Relaxed point defects in NaCs2Co10Fe2As36 (P-3)

Each is one defect in a periodic cell, named by the atoms that it adds and removes. Nearby atoms may have rearranged, and its site needn't be the most stable one. Unless it was free, the lattice is the bulk crystal's, which may come from another functional.

One interstitial H atom (As36Co10Cs2Fe2HNa, net moment 1.9 μB), relaxed in r2SCAN with the lattice free:
52
Lattice="0 0 -7.2347 -5.9006 -10.2201 -7.2347 -5.9006 10.2201 -7.2347" pbc="T T T"
As -10.649 1.676 -19.312
Co -11.776 -0.003 -18.081
As -8.854 2.721 -17.834
As -7.999 -3.253 -16.836
As -9.76 -0.136 -16.849
As -7.925 5.64 -15.942
Co -8.855 1.685 -15.667
As -9.782 -2.184 -15.367
As -7.043 -5.139 -14.498
As -6.79 -1.534 -14.498
As -7.919 3.539 -14.453
Na -11.776 -0.003 -14.447
As -8.862 0.65 -13.539
As -6.768 7.366 -13.539
Co -5.878 -6.849 -13.262
Co -8.854 -1.688 -13.262
Fe -5.876 3.404 -13.265
As -8.858 -4.076 -13.006
As -4.962 -0.494 -13.006
Cs -5.876 -3.41 -12.155
As -7.028 1.696 -12.089
As -6.779 5.256 -12.089
As -4.986 8.401 -12.078
As -6.78 -6.324 -11.098
As -7.948 -1.17 -11.098
Co -8.823 -5.112 -10.85
Co -5.876 -0.006 -10.85
Co -8.829 5.109 -10.85
As -3.796 1.166 -10.599
As -4.978 6.324 -10.599
H -5.876 -3.41 -9.898
Cs -5.876 3.404 -9.657
As -6.769 -8.41 -9.614
As -4.95 -5.326 -9.601
As -4.679 -1.65 -9.601
As -6.788 0.511 -8.707
As -2.915 4.06 -8.707
Fe -5.876 -3.41 -8.464
Co -2.898 1.683 -8.433
Co -5.875 6.844 -8.433
As -4.985 -7.405 -8.133
As -2.861 -0.64 -8.133
As -3.794 -3.556 -7.263
As -4.971 1.566 -7.218
As -4.737 5.106 -7.218
As -1.998 2.195 -6.305
Co -2.896 -1.691 -6.028
As -3.808 -5.659 -5.772
As -3.821 3.26 -4.854
As -1.993 0.135 -4.843
As -2.9 -2.735 -3.863
As -1.099 -1.683 -2.379
